Relaxed structures: CaCd on amorphous Al2O3

The learned potential PET-MAD made the oxide and the electrode by melting and quenching. DFT then relaxed the atoms toward forces of 0.1 eV/Å.

A periodic stack of oxide and electrode (Al58Ca19Cd18O87), relaxed in r2SCAN:
182
Lattice="10.5 0 0 0 10.5 0 0 0 25.9758" pbc="T T T"
Al 3.215 5.853 0.066
O 9.38 4.271 0.169
O 6.626 3.3 0.252
Al 0.81 0.427 0.362
O 6.662 5.767 0.413
O 3.904 4.112 0.458
Al 6.175 1.65 0.61
O 4.422 1.282 0.671
O 1.489 5.864 0.849
O 2.119 9.754 0.829
Al 3.942 10.043 0.89
Al 3.249 2.578 0.957
Al 6.044 7.403 0.992
Al 1.463 7.817 0.981
Al 7.762 4.514 1.061
O 10.145 8.11 1.192
Al 0.032 5.059 1.34
O 4.349 6.668 1.359
O 5.368 9.314 1.689
O 0.086 1.053 1.842
O 6.644 1.235 2.248
O 9.199 5.951 2.176
O 7.026 7.439 2.457
O 8.466 9.615 2.491
O 0.637 3.994 2.599
Al 8.87 7.827 2.59
O 2.766 2.308 2.67
O 2.16 7.671 2.653
Al 6.721 9.979 2.732
Al 0.978 2.279 2.775
O 7.779 3.958 2.76
Al 3.557 6.497 2.957
Al 9.662 0.293 3.31
Al 7.068 2.509 3.537
O 3.109 4.905 3.585
Al 8.514 5.368 3.781
O 8.319 1.278 4.092
O 5.356 2.831 4.108
Al 6.334 7.406 4.09
Al 1.283 8.127 4.115
O 0.065 9.42 4.128
O 0.332 1.512 4.189
Al 3.536 3.131 4.198
Al 1.257 4.866 4.173
O 4.524 7.328 4.223
O 8.752 7.251 4.324
O 6.485 9.217 4.368
O 6.812 5.752 4.628
O 9.918 4.747 4.719
O 1.312 6.52 4.875
O 1.864 3.442 5.103
O 2.206 8.951 5.375
O 7.472 3.183 5.485
Al 0.788 2.18 5.703
Al 3.723 8.07 5.664
Al 8.41 1.579 5.872
O 3.883 2.024 5.889
Al 5.63 2.46 5.923
Al 0.438 9.787 5.986
Al 6.921 4.804 6.122
Al 8.764 7.459 6.12
Al 6.428 9.662 6.12
O 6.669 0.946 6.294
O 9.487 0.271 6.433
Al 9.822 4.593 6.479
O 10.401 8.057 6.485
O 4.82 9.1 6.531
O 1.476 0.81 6.582
O 9.874 2.804 6.628
O 8.402 5.683 6.731
O 5.511 4.057 6.817
Al 1.314 6.91 6.827
O 3.143 6.878 6.853
O 7.558 8.495 6.852
Al 3.159 1.095 7.245
O 0.637 5.333 7.366
Ca 3.737 4.886 7.915
Ca 10.394 1.166 8.494
Ca 3.831 8.566 8.521
Ca 7.913 8.58 9.341
Cd 0.755 8.587 9.406
Ca 0.307 5.241 9.686
Cd 3.107 1.005 9.928
Cd 5.636 6.404 10.217
Ca 5.953 2.997 10.843
Cd 9.125 2.649 11.092
Cd 5.161 9.456 11.221
Cd 2.644 3.569 11.374
Cd 8.068 5.379 11.352
Ca 2.742 7.111 11.522
Ca 0.646 0.078 11.942
Cd 10.015 7.52 11.963
Cd 7.463 0.313 12.319
Ca 6.904 7.619 13.117
Ca 4.306 1.031 13.567
Ca 0.092 4.779 13.709
Cd 7.242 3.906 13.933
Ca 4.175 4.911 13.985
Cd 9.191 1.848 14.08
Cd 4.099 8.296 14.192
Cd 9.247 9.35 14.226
Cd 1.317 7.747 14.461
Cd 1.182 0.811 14.996
Cd 6.72 9.882 15.746
Cd 2.849 2.854 16.19
Cd 0.323 6.035 16.69
Ca 7.559 6.453 16.683
Ca 6.032 2.598 16.93
Ca 3.528 9.999 16.92
Ca 10.025 3.041 16.997
Ca 10.449 9.12 17.173
Ca 3.285 6.025 17.407
O 3.881 8.306 18.64
Ca 7.262 9.921 18.829
O 1.563 10.073 18.772
O 6.958 7.511 18.861
O 0.436 2.358 18.975
Al 6.602 4.621 19.194
O 2.447 4.926 19.235
O 6.188 2.867 19.306
O 9.556 9.905 19.261
Al 0.862 6.182 19.426
Al 0.321 0.693 19.501
O 4.999 5.718 19.518
Al 5.275 7.553 19.473
Al 2.536 8.919 19.664
Al 1.399 3.558 19.813
O 9.779 7.037 19.921
Al 8.021 6.817 20.132
Al 3.84 4.55 20.394
O 1.991 7.378 20.375
Al 9.717 8.692 20.538
O 2.787 2.974 20.697
O 5.524 8.872 20.67
O 7.39 0.585 20.822
O 0.503 4.771 20.813
Al 6.206 2.111 20.931
O 7.351 5.374 20.881
O 2.778 9.931 21.138
O 8.103 8.323 21.174
O 10.492 0.992 21.303
O 5.039 3.583 21.522
O 4.866 1.011 21.654
O 7.678 2.781 21.825
O 3.55 5.532 21.891
O 0.255 9.018 21.856
Al 7.167 9.626 21.892
Al 4.467 9.674 21.867
Al 8.802 1.378 21.971
Al 3.633 2.222 22.044
Al 2.621 6.982 21.985
Al 1.361 10.454 22.232
Al 7.528 4.445 22.41
Al 0.316 5.068 22.527
O 3.613 8.207 22.794
O 2.202 1.369 22.903
O 1.116 6.622 22.881
O 8.38 10.447 23.023
Al 4.56 4.656 23.09
O 9.13 4.829 23.135
O 5.899 9.504 23.092
Al 0.336 8.156 23.405
O 3.628 3.205 23.605
O 6.283 4.536 23.683
O 0.859 3.905 23.843
O 9.225 2.151 23.928
O 1.516 9.469 23.867
Al 2.055 2.615 24.151
O 9.558 7.752 24.41
Al 3.04 8.701 24.39
Al 9.669 3.74 24.47
Al 8.556 0.707 24.605
O 4.309 5.667 24.615
Al 6.121 9.556 24.818
O 4.387 9.482 25.22
O 6.903 0.616 25.319
Al 5.598 4.642 25.458
O 2.493 7.496 25.497
O 9.725 10.321 25.588
O 1.838 1.964 25.834
O 7.164 8.441 25.784
Al 9.053 8.602 25.786

A periodic stack of oxide and electrode (Al58Ca19Cd18O87), relaxed in r2SCAN:
182
Lattice="10.5 0 0 0 10.5 0 0 0 26.6356" pbc="T T T"
Al 6.453 8.632 0.013
O 0.256 7.377 0.099
O 5.174 2.36 0.173
O 7.425 4.023 0.326
O 6.345 10.303 0.36
Al 5.724 4.045 0.521
O 8.155 8.238 0.539
O 5.001 7.823 0.648
O 0.951 1.693 0.651
Al 1.134 3.438 0.945
Al 3.008 5.282 0.919
O 1.103 9.588 1.097
Al 6.214 1.244 1.241
Al 8.452 3.503 1.611
O 2.758 3.71 1.745
O 7.913 1.738 1.843
O 2.245 6.611 1.817
Al 0.875 7.878 1.812
O 10.206 3.941 1.872
Al 1.351 0.586 2.028
O 5.402 4.138 2.302
Al 8.249 7.844 2.253
Al 5.078 7.704 2.398
O 6.74 6.968 2.557
O 9.77 7 2.57
O 5.233 1.501 2.712
O 2.786 1.167 2.844
Al 4.008 2.868 2.751
O 8.142 4.648 2.943
Al 8.665 0.592 2.992
O 4.784 9.229 3.013
O 10.442 0.565 3.057
Al 6.504 5.274 3.151
O 8.139 9.353 3.239
Al 9.862 5.283 3.292
O 4.297 6.484 3.446
Al 4.191 0.234 3.461
Al 2.481 6.63 3.622
O 1.508 8.199 3.603
O 1.041 5.478 3.999
O 3.628 3.394 4.436
O 8.672 1.263 4.617
Al 0 0.76 4.872
O 6.335 5.541 4.865
O 0.548 2.459 5.006
Al 8.197 9.079 5.083
O 4.214 0.159 5.204
O 9.324 5.026 5.236
Al 0.951 8.835 5.183
Al 4.691 6.268 5.345
O 9.854 9.595 5.345
Al 2.134 3.102 5.386
O 2.875 6.4 5.427
O 1.616 10.497 5.423
Al 1.206 5.916 5.762
O 8.201 7.515 5.831
O 7.008 10.153 5.848
O 6.165 2.371 5.878
Al 7.769 5.821 5.901
Al 7.617 1.485 6.044
Al 4.705 3.179 5.952
Al 10.019 3.563 6.004
O 5.037 7.845 6.064
Al 5.34 9.574 6.075
O 0.745 7.499 6.338
O 1.228 4.286 6.479
Al 3.034 0.421 6.63
O 3.186 2.304 6.62
O 4.613 4.831 6.648
O 8.823 2.632 6.824
O 7.281 5.304 7.502
O 4.477 10.044 7.567
Ca 9.567 7.944 7.823
Ca 3.353 7.955 7.753
Al 5.619 5.091 8.194
Ca 2.504 3.542 8.563
Ca 8.27 3.638 8.75
Cd 1.304 0.003 8.786
Cd 9.006 0.365 9.207
Ca 5.72 0.141 9.364
Cd 0.256 5.518 10.014
Cd 4.531 6.441 10.301
Ca 5.145 3.454 11.309
Ca 0.83 1.847 11.39
Ca 1.774 8.112 11.508
Cd 8.055 2.066 11.57
Cd 2.311 4.748 11.817
Cd 3.829 0.51 11.861
Ca 8.091 6.571 12.018
Cd 5.377 8.572 12.018
Cd 9.266 9.693 12.001
Cd 7.315 3.766 13.8
Ca 6.708 0.385 13.91
Ca 4.351 6.022 14.108
Cd 10.042 1.199 14.219
Ca 0.257 4.742 14.229
Cd 3.405 9.247 14.329
Ca 2.976 2.162 14.423
Ca 0.031 8.519 14.793
Cd 7.971 6.144 15.38
Cd 5.999 8.249 15.813
Cd 5.44 3.517 16.145
Cd 1.286 0.649 16.743
Ca 8.825 2.704 16.724
Cd 8.452 9.83 16.781
Ca 2.87 8.045 17.161
Cd 10.346 6.2 17.266
Ca 5.107 0.565 17.402
Ca 2.298 3.934 17.687
Ca 7.654 7.156 18.691
O 9.171 2.724 18.901
O 4.058 7.878 19.365
O 5.614 10.442 19.549
O 2.585 5.096 19.696
O 1.423 7.736 19.843
Al 10.041 1.762 20.133
Al 8.204 3.57 20.076
Al 2.923 6.754 20.07
Al 10.257 6.851 20.051
O 1.268 2.541 20.288
O 7.87 5.278 20.26
Al 4.534 9.295 20.318
O 0.273 0.082 20.357
O 8.354 0.56 20.429
O 6.597 2.745 20.442
O 3.01 10.288 20.371
Al 6.674 0.913 20.539
O 9.091 8.166 20.494
Al 1.512 9.361 20.492
O 3.728 2.757 20.712
Al 2.557 1.406 20.909
Al 2.268 3.91 20.911
Al 9.297 9.776 21.102
Al 5.213 3.552 21.203
O 9.242 2.844 21.407
O 5.387 5.312 21.401
Al 7.176 5.565 21.829
O 0.145 6.279 21.791
O 3.07 6.786 21.848
O 4.931 8.714 21.957
O 6.056 0.645 22.174
O 1.373 8.943 22.222
Al 4.798 6.856 22.461
O 1.968 1.227 22.562
O 6.677 7.011 22.642
Al 1.5 7.204 22.565
O 2.454 4.002 22.67
O 9.682 10.242 22.82
O 5.315 3.293 23.018
O 8.337 4.853 23.011
Al 9.008 3.161 23.112
Al 0.962 10.38 23.338
Al 9.996 5.646 23.409
Al 5.45 9.794 23.393
Al 6.212 1.843 23.467
Al 1.547 2.669 23.764
O 0.024 3.813 23.75
Al 3.887 4.177 23.764
O 7.986 1.842 23.876
O 4.423 5.875 24.001
Al 7.44 7.659 24.044
O 7.232 9.458 23.976
O 1.039 6.389 24.07
Al 8.631 0.111 24.201
O 5.155 0.851 24.436
O 9.092 7.232 24.446
O 4.48 8.743 24.515
O 0.659 1.308 24.582
O 3.132 2.889 24.814
O 1.44 9.394 24.78
O 6.435 7.298 25.401
Al 3.044 9.09 25.456
Al 4.055 1.546 25.631
Al 4.681 6.849 25.614
O 9.551 10.007 25.619
Al 1.378 6.463 25.761
O 2.907 7.316 25.886
Al 9.463 8.24 25.943
Al 0.911 0.239 26.034
O 3.004 0.247 26.156
O 1.594 4.849 26.489
O 4.527 5.248 26.617

A periodic stack of oxide and electrode (Al58Ca19Cd18O87), relaxed in r2SCAN:
182
Lattice="10.5 0 0 0 10.5 0 0 0 26.8386" pbc="T T T"
O 4.564 3.199 0.108
Al 3.727 1.629 0.205
O 5.655 7.872 0.375
Al 9.786 10.125 0.479
O 4.952 0.206 0.565
Al 9.335 5.836 0.634
O 1.175 10.063 0.573
Al 6.128 3.601 0.749
Al 2.223 6.001 0.72
Al 4.185 8.984 0.731
O 8.722 4.1 0.828
Al 6.654 0.379 0.97
O 9.812 1.303 0.978
O 7.046 2.121 1.03
O 0.495 5.66 1.204
O 8.216 6.966 1.338
O 2.877 7.538 1.292
Al 1.22 1.286 1.413
Al 6.475 6.767 1.557
O 5.717 5.137 1.716
Al 8.79 2.515 1.772
O 9.656 9.063 1.859
O 3.119 1.676 2.012
O 2.633 4.962 2.21
O 0.51 2.831 2.487
O 4.106 9.27 2.542
O 6.923 9.925 2.502
Al 0.917 4.546 2.635
Al 8.176 8.501 2.69
Al 4.272 5.138 2.822
Al 3.131 7.881 2.999
O 0.998 0.363 3.079
O 6.778 7.422 3.195
Al 0.259 9.278 3.24
O 8.13 2.421 3.366
Al 3.771 2.195 3.545
Al 5.413 9.922 3.528
O 4.302 6.698 3.63
O 1.54 8.069 3.792
O 5.259 1.178 3.905
O 4.613 3.782 3.874
Al 0.799 1.863 4.019
O 0.204 4.916 4.145
O 9.282 8.711 4.159
Al 6.967 1.779 4.454
O 2.326 2.672 4.571
Al 5.882 7.257 4.718
O 5.269 8.913 4.954
O 10.336 1.364 5.276
Al 1.369 7.282 5.438
O 7.543 0.448 5.455
Al 5.187 4.096 5.576
O 6.543 2.977 5.714
O 5.735 5.762 5.725
Al 10.047 5.042 5.757
O 2.35 5.864 5.766
Al 9.047 8.137 5.807
Al 2.258 4.059 5.881
O 10.226 6.831 5.934
O 7.398 7.574 5.947
Al 9.112 0.692 6.213
O 8.432 4.901 6.445
O 3.833 3.73 6.611
O 1.786 8.549 6.571
O 0.643 3.856 6.663
O 9.551 9.526 6.821
Ca 6.289 9.649 6.804
Al 7.677 3.392 7.059
Al 6.999 6.072 7.097
O 8.884 2.128 7.302
Ca 3.335 7.116 7.591
Al 0.749 9.52 7.675
O 0.863 0.805 7.89
Al 0.129 2.465 7.878
O 6.569 4.338 8.066
Ca 4.531 3.358 8.751
Cd 6.111 7.817 9.264
Cd 5.821 0.465 9.609
Ca 1.775 0.891 10.026
Ca 0.903 4.98 9.96
Cd 1.508 8.148 10.086
Ca 7.159 5.064 10.182
Cd 9.542 2.699 10.493
Cd 3.83 6.1 10.49
Ca 8.677 9.481 10.681
Ca 4.417 9.014 11.715
Cd 4.406 1.656 11.922
Cd 7.232 2.088 11.967
Cd 1.973 3.074 12.626
Cd 4.883 4.47 12.615
Cd 1.272 9.397 12.638
Ca 9.142 4.533 13.257
Ca 2.155 6.386 13.442
Cd 9.27 7.974 13.565
Ca 9.91 1.138 13.738
Cd 6.883 10.221 13.666
Ca 6.207 6.983 14.189
Ca 3.237 0.595 14.826
Ca 6.343 2.716 15.096
Cd 1.288 3.471 15.366
Cd 0.801 9.284 15.748
Cd 3.461 7.8 16.228
Ca 10.111 6.286 16.33
Cd 5.864 9.617 16.439
Cd 8.536 0.358 16.559
Cd 9.157 3.296 16.67
Ca 3.362 4.531 17.678
Ca 6.816 6.565 18.018
O 8.957 6.971 17.986
Ca 0.839 0.522 18.683
Ca 6.55 0.971 19.14
Al 10.038 4.272 19.118
Al 9.833 7.423 19.384
O 0.429 8.822 19.551
O 2.428 4.285 19.652
O 0.225 5.853 19.786
O 0.271 2.704 19.876
O 2.348 1.14 20.337
Al 4.953 5.245 20.278
O 6.633 6.267 20.333
O 8.587 0.787 20.365
O 8.593 3.977 20.463
O 8.608 8.1 20.514
Al 2.103 2.866 20.695
Al 9.303 2.343 20.776
Al 1.777 5.582 20.809
Al 3.788 0.239 20.962
O 2.927 9.09 21.032
O 3.585 6.158 21.099
Al 1.203 8.783 21.114
Al 8.885 9.74 21.185
Al 7.431 4.995 21.343
Al 7.135 7.619 21.515
O 5.875 4.195 21.585
O 1.331 7.136 21.826
O 1.313 4.115 21.942
Al 3.7 7.738 21.95
O 3.524 2.919 21.965
O 5.446 8.097 21.953
O 0.007 9.826 22.003
O 7.486 9.391 22.22
O 9.546 2.387 22.496
O 7.793 6.248 22.608
Al 5.202 2.956 22.707
Al 5.827 9.705 22.722
O 4.271 0.083 22.766
O 6.626 1.998 23.171
Al 2.736 3.94 23.266
Al 0.005 3.658 23.357
O 10.161 5.373 23.573
Al 0.919 6.673 23.584
O 3.319 8.177 23.645
Al 8.277 1.834 23.666
O 2.426 5.643 23.723
O 10.028 7.889 23.658
Al 10.343 9.674 23.8
O 8.805 0.166 24.098
O 1.458 2.886 24.111
O 4.367 3.768 24.106
Al 8.828 6.603 24.086
Al 3.848 9.877 24.444
O 5.647 9.365 24.546
O 1.366 10.329 24.527
O 8.968 3.061 24.751
O 4.999 6.401 24.927
Al 3.192 6.798 24.885
O 7.647 7.812 24.922
Al 1.926 1.492 25.073
O 3.612 1.014 25.24
Al 8.245 9.425 25.278
O 1.473 7.331 25.379
Al 5.941 7.783 25.362
Al 4.72 4.624 25.603
O 8.963 5.758 25.747
O 9.983 9.221 25.773
Al 8.277 4.144 25.878
O 6.544 4.375 26.036
O 3.326 8.991 26.013
Al 1.454 9.052 25.971
O 3.227 5.475 26.264
O 1.893 2 26.747
O 7.882 10.145 26.807
